Relaxed surfaces of Mn3N (I4/mmm)

Miller indices refer to the conventional cell with roughly a = 3.0 Å, c = 31.4 Å. A slab's termination, or an adsorbate's site, needn't be the most stable one. Unless it was free, the lattice is the bulk crystal's, which may come from another functional.

A (001) slab (18 Mn and 6 N atoms, net moment 0.7 μB), relaxed in RPBE with the first 17 atoms held:
24
Lattice="2.9338 0 0 0 2.9338 0 0 0 44.1103" pbc="T T F"
Mn 1.467 1.467 10.627
Mn 0 0 12.244
Mn 1.467 1.467 13.824
Mn 0 0 15.441
Mn 1.467 1.467 16.996
Mn 0 0 18.928
N 1.467 1.467 18.885
N 0 0 21.013
Mn 1.467 1.467 21.013
Mn 0 0 23.097
N 1.467 1.467 23.141
Mn 1.467 1.467 25.03
Mn 0 0 26.585
Mn 1.467 1.467 28.202
Mn 0 0 29.781
Mn 1.467 1.467 31.398
Mn 0 0 32.953
N 0 0 7.325
Mn 1.467 1.467 7.474
Mn 0 0 9.192
N 0 0 34.836
Mn 1.467 1.467 34.97
Mn 0 0 36.946
N 1.467 1.467 37.027

A (001) slab with H added as an adsorbate (1 H, 72 Mn and 24 N atoms, net moment 2.6 μB), relaxed in RPBE with the first 80 atoms held:
97
Lattice="5.8676 0 0 0 5.8676 0 0 0 44.1103" pbc="T T F"
N 0 0 6.075
N 2.934 0 6.075
N 0 2.934 6.075
N 2.934 2.934 6.075
Mn 1.467 1.467 6.224
Mn 4.401 1.467 6.224
Mn 1.467 4.401 6.224
Mn 4.401 4.401 6.224
Mn 0 0 7.942
Mn 2.934 0 7.942
Mn 0 2.934 7.942
Mn 2.934 2.934 7.942
Mn 1.467 1.467 9.377
Mn 4.401 1.467 9.377
Mn 1.467 4.401 9.377
Mn 4.401 4.401 9.377
Mn 0 0 10.994
Mn 2.934 0 10.994
Mn 0 2.934 10.994
Mn 2.934 2.934 10.994
Mn 1.467 1.467 12.574
Mn 4.401 1.467 12.574
Mn 1.467 4.401 12.574
Mn 4.401 4.401 12.574
Mn 0 0 14.191
Mn 2.934 0 14.191
Mn 0 2.934 14.191
Mn 2.934 2.934 14.191
Mn 1.467 1.467 15.746
Mn 4.401 1.467 15.746
Mn 1.467 4.401 15.746
Mn 4.401 4.401 15.746
N 1.467 1.467 17.635
N 4.401 1.467 17.635
N 1.467 4.401 17.635
N 4.401 4.401 17.635
Mn 0 0 17.678
Mn 2.934 0 17.678
Mn 0 2.934 17.678
Mn 2.934 2.934 17.678
N 0 0 19.763
N 2.934 0 19.763
Mn 1.467 1.467 19.763
Mn 4.401 1.467 19.763
N 0 2.934 19.763
N 2.934 2.934 19.763
Mn 1.467 4.401 19.763
Mn 4.401 4.401 19.763
Mn 0 0 21.847
Mn 2.934 0 21.847
Mn 0 2.934 21.847
Mn 2.934 2.934 21.847
N 1.467 1.467 21.891
N 4.401 1.467 21.891
N 1.467 4.401 21.891
N 4.401 4.401 21.891
Mn 1.467 1.467 23.78
Mn 4.401 1.467 23.78
Mn 1.467 4.401 23.78
Mn 4.401 4.401 23.78
Mn 0 0 25.335
Mn 2.934 0 25.335
Mn 0 2.934 25.335
Mn 2.934 2.934 25.335
Mn 1.467 1.467 26.952
Mn 4.401 1.467 26.952
Mn 1.467 4.401 26.952
Mn 4.401 4.401 26.952
Mn 0 0 28.531
Mn 2.934 0 28.531
Mn 0 2.934 28.531
Mn 2.934 2.934 28.531
Mn 1.467 1.467 30.148
Mn 4.401 1.467 30.148
Mn 1.467 4.401 30.148
Mn 4.401 4.401 30.148
Mn 0 0 31.703
Mn 2.934 0 31.703
Mn 0 2.934 31.703
Mn 2.934 2.934 31.703
Mn 1.467 1.467 33.423
N 0.024 0.024 33.595
N 2.91 0.024 33.595
N 0.024 2.91 33.595
N 2.91 2.91 33.595
Mn 4.401 1.467 33.703
Mn 1.467 4.401 33.703
Mn 4.401 4.401 33.729
Mn 2.948 2.948 35.721
Mn 5.854 2.948 35.721
Mn 2.948 5.854 35.721
Mn 5.854 5.854 35.721
N 4.401 1.467 35.786
N 1.467 4.401 35.786
N 4.401 4.401 35.762
N 1.467 1.467 36.248
H 1.467 1.467 37.281

A (001) slab (72 Mn and 24 N atoms, net moment 2.3 μB), relaxed in RPBE with the first 80 atoms held:
96
Lattice="5.8676 0 0 0 5.8676 0 0 0 44.1103" pbc="T T F"
N 0 0 6.075
N 2.934 0 6.075
N 0 2.934 6.075
N 2.934 2.934 6.075
Mn 1.467 1.467 6.224
Mn 4.401 1.467 6.224
Mn 1.467 4.401 6.224
Mn 4.401 4.401 6.224
Mn 0 0 7.942
Mn 2.934 0 7.942
Mn 0 2.934 7.942
Mn 2.934 2.934 7.942
Mn 1.467 1.467 9.377
Mn 4.401 1.467 9.377
Mn 1.467 4.401 9.377
Mn 4.401 4.401 9.377
Mn 0 0 10.994
Mn 2.934 0 10.994
Mn 0 2.934 10.994
Mn 2.934 2.934 10.994
Mn 1.467 1.467 12.574
Mn 4.401 1.467 12.574
Mn 1.467 4.401 12.574
Mn 4.401 4.401 12.574
Mn 0 0 14.191
Mn 2.934 0 14.191
Mn 0 2.934 14.191
Mn 2.934 2.934 14.191
Mn 1.467 1.467 15.746
Mn 4.401 1.467 15.746
Mn 1.467 4.401 15.746
Mn 4.401 4.401 15.746
N 1.467 1.467 17.635
N 4.401 1.467 17.635
N 1.467 4.401 17.635
N 4.401 4.401 17.635
Mn 0 0 17.678
Mn 2.934 0 17.678
Mn 0 2.934 17.678
Mn 2.934 2.934 17.678
N 0 0 19.763
N 2.934 0 19.763
Mn 1.467 1.467 19.763
Mn 4.401 1.467 19.763
N 0 2.934 19.763
N 2.934 2.934 19.763
Mn 1.467 4.401 19.763
Mn 4.401 4.401 19.763
Mn 0 0 21.847
Mn 2.934 0 21.847
Mn 0 2.934 21.847
Mn 2.934 2.934 21.847
N 1.467 1.467 21.891
N 4.401 1.467 21.891
N 1.467 4.401 21.891
N 4.401 4.401 21.891
Mn 1.467 1.467 23.78
Mn 4.401 1.467 23.78
Mn 1.467 4.401 23.78
Mn 4.401 4.401 23.78
Mn 0 0 25.335
Mn 2.934 0 25.335
Mn 0 2.934 25.335
Mn 2.934 2.934 25.335
Mn 1.467 1.467 26.952
Mn 4.401 1.467 26.952
Mn 1.467 4.401 26.952
Mn 4.401 4.401 26.952
Mn 0 0 28.531
Mn 2.934 0 28.531
Mn 0 2.934 28.531
Mn 2.934 2.934 28.531
Mn 1.467 1.467 30.148
Mn 4.401 1.467 30.148
Mn 1.467 4.401 30.148
Mn 4.401 4.401 30.148
Mn 0 0 31.703
Mn 2.934 0 31.703
Mn 0 2.934 31.703
Mn 2.934 2.934 31.703
N 0 0 33.585
N 2.934 0 33.585
N 0 2.934 33.585
N 2.934 2.934 33.585
Mn 1.467 1.467 33.707
Mn 4.401 1.467 33.707
Mn 1.467 4.401 33.707
Mn 4.401 4.401 33.709
Mn 0 0 35.701
Mn 2.934 0 35.701
Mn 0 2.934 35.701
Mn 2.934 2.934 35.701
N 1.467 1.467 35.781
N 4.401 1.467 35.781
N 1.467 4.401 35.781
N 4.401 4.401 35.782

A (001) slab with OH added as an adsorbate (1 H, 72 Mn, 24 N and 1 O atoms, net moment 2.8 μB), relaxed in RPBE with the first 80 atoms held:
98
Lattice="5.8676 0 0 0 5.8676 0 0 0 44.1103" pbc="T T F"
N 0 0 6.075
N 2.934 0 6.075
N 0 2.934 6.075
N 2.934 2.934 6.075
Mn 1.467 1.467 6.224
Mn 4.401 1.467 6.224
Mn 1.467 4.401 6.224
Mn 4.401 4.401 6.224
Mn 0 0 7.942
Mn 2.934 0 7.942
Mn 0 2.934 7.942
Mn 2.934 2.934 7.942
Mn 1.467 1.467 9.377
Mn 4.401 1.467 9.377
Mn 1.467 4.401 9.377
Mn 4.401 4.401 9.377
Mn 0 0 10.994
Mn 2.934 0 10.994
Mn 0 2.934 10.994
Mn 2.934 2.934 10.994
Mn 1.467 1.467 12.574
Mn 4.401 1.467 12.574
Mn 1.467 4.401 12.574
Mn 4.401 4.401 12.574
Mn 0 0 14.191
Mn 2.934 0 14.191
Mn 0 2.934 14.191
Mn 2.934 2.934 14.191
Mn 1.467 1.467 15.746
Mn 4.401 1.467 15.746
Mn 1.467 4.401 15.746
Mn 4.401 4.401 15.746
N 1.467 1.467 17.635
N 4.401 1.467 17.635
N 1.467 4.401 17.635
N 4.401 4.401 17.635
Mn 0 0 17.678
Mn 2.934 0 17.678
Mn 0 2.934 17.678
Mn 2.934 2.934 17.678
N 0 0 19.763
N 2.934 0 19.763
Mn 1.467 1.467 19.763
Mn 4.401 1.467 19.763
N 0 2.934 19.763
N 2.934 2.934 19.763
Mn 1.467 4.401 19.763
Mn 4.401 4.401 19.763
Mn 0 0 21.847
Mn 2.934 0 21.847
Mn 0 2.934 21.847
Mn 2.934 2.934 21.847
N 1.467 1.467 21.891
N 4.401 1.467 21.891
N 1.467 4.401 21.891
N 4.401 4.401 21.891
Mn 1.467 1.467 23.78
Mn 4.401 1.467 23.78
Mn 1.467 4.401 23.78
Mn 4.401 4.401 23.78
Mn 0 0 25.335
Mn 2.934 0 25.335
Mn 0 2.934 25.335
Mn 2.934 2.934 25.335
Mn 1.467 1.467 26.952
Mn 4.401 1.467 26.952
Mn 1.467 4.401 26.952
Mn 4.401 4.401 26.952
Mn 0 0 28.531
Mn 2.934 0 28.531
Mn 0 2.934 28.531
Mn 2.934 2.934 28.531
Mn 1.467 1.467 30.148
Mn 4.401 1.467 30.148
Mn 1.467 4.401 30.148
Mn 4.401 4.401 30.148
Mn 0 0 31.703
Mn 2.934 0 31.703
Mn 0 2.934 31.703
Mn 2.934 2.934 31.703
N 2.933 0.001 33.572
N 0 2.934 33.571
N 2.932 2.933 33.586
N 5.866 5.867 33.603
Mn 1.457 1.458 33.705
Mn 4.407 1.46 33.683
Mn 1.46 4.408 33.684
Mn 4.408 4.409 33.691
Mn 2.937 0 35.654
N 4.397 1.475 35.722
Mn 2.935 2.938 35.692
Mn 5.865 2.94 35.65
N 1.472 4.399 35.722
N 4.401 4.402 35.734
N 1.462 1.465 35.762
Mn 0.001 0.005 35.986
O 5.825 5.828 37.821
H 0.545 0.638 38.2

A (001) slab with OH added as an adsorbate (1 H, 72 Mn, 24 N and 1 O atoms, net moment 1.1 μB), relaxed in RPBE with the first 84 atoms held:
98
Lattice="5.8676 0 0 0 5.8676 0 0 0 44.1103" pbc="T T F"
N 1.467 1.467 5.833
N 4.401 1.467 5.833
N 1.467 4.401 5.833
N 4.401 4.401 5.833
Mn 0 0 5.914
Mn 2.934 0 5.914
Mn 0 2.934 5.914
Mn 2.934 2.934 5.914
Mn 1.467 1.467 7.891
Mn 4.401 1.467 7.891
Mn 1.467 4.401 7.891
Mn 4.401 4.401 7.891
N 0 0 8.025
N 2.934 0 8.025
N 0 2.934 8.025
N 2.934 2.934 8.025
Mn 0 0 9.907
Mn 2.934 0 9.907
Mn 0 2.934 9.907
Mn 2.934 2.934 9.907
Mn 1.467 1.467 11.462
Mn 4.401 1.467 11.462
Mn 1.467 4.401 11.462
Mn 4.401 4.401 11.462
Mn 0 0 13.079
Mn 2.934 0 13.079
Mn 0 2.934 13.079
Mn 2.934 2.934 13.079
Mn 1.467 1.467 14.658
Mn 4.401 1.467 14.658
Mn 1.467 4.401 14.658
Mn 4.401 4.401 14.658
Mn 0 0 16.276
Mn 2.934 0 16.276
Mn 0 2.934 16.276
Mn 2.934 2.934 16.276
Mn 1.467 1.467 17.83
Mn 4.401 1.467 17.83
Mn 1.467 4.401 17.83
Mn 4.401 4.401 17.83
N 1.467 1.467 19.719
N 4.401 1.467 19.719
N 1.467 4.401 19.719
N 4.401 4.401 19.719
Mn 0 0 19.763
Mn 2.934 0 19.763
Mn 0 2.934 19.763
Mn 2.934 2.934 19.763
N 0 0 21.847
N 2.934 0 21.847
Mn 1.467 1.467 21.847
Mn 4.401 1.467 21.847
N 0 2.934 21.847
N 2.934 2.934 21.847
Mn 1.467 4.401 21.847
Mn 4.401 4.401 21.847
Mn 0 0 23.932
Mn 2.934 0 23.932
Mn 0 2.934 23.932
Mn 2.934 2.934 23.932
N 1.467 1.467 23.975
N 4.401 1.467 23.975
N 1.467 4.401 23.975
N 4.401 4.401 23.975
Mn 1.467 1.467 25.865
Mn 4.401 1.467 25.865
Mn 1.467 4.401 25.865
Mn 4.401 4.401 25.865
Mn 0 0 27.419
Mn 2.934 0 27.419
Mn 0 2.934 27.419
Mn 2.934 2.934 27.419
Mn 1.467 1.467 29.036
Mn 4.401 1.467 29.036
Mn 1.467 4.401 29.036
Mn 4.401 4.401 29.036
Mn 0 0 30.616
Mn 2.934 0 30.616
Mn 0 2.934 30.616
Mn 2.934 2.934 30.616
Mn 1.467 1.467 32.233
Mn 4.401 1.467 32.233
Mn 1.467 4.401 32.233
Mn 4.401 4.401 32.233
Mn 0.005 0.006 33.683
Mn 2.927 0.007 33.714
Mn 0.004 2.93 33.691
Mn 2.928 2.929 33.683
Mn 4.406 1.469 35.44
Mn 1.464 4.396 35.439
Mn 4.402 4.399 35.422
N 2.957 2.955 35.525
N 5.849 2.952 35.547
N 5.847 5.844 35.525
N 2.95 5.851 35.581
Mn 1.47 1.464 35.846
O 1.394 1.54 37.719
H 1.986 0.93 38.189
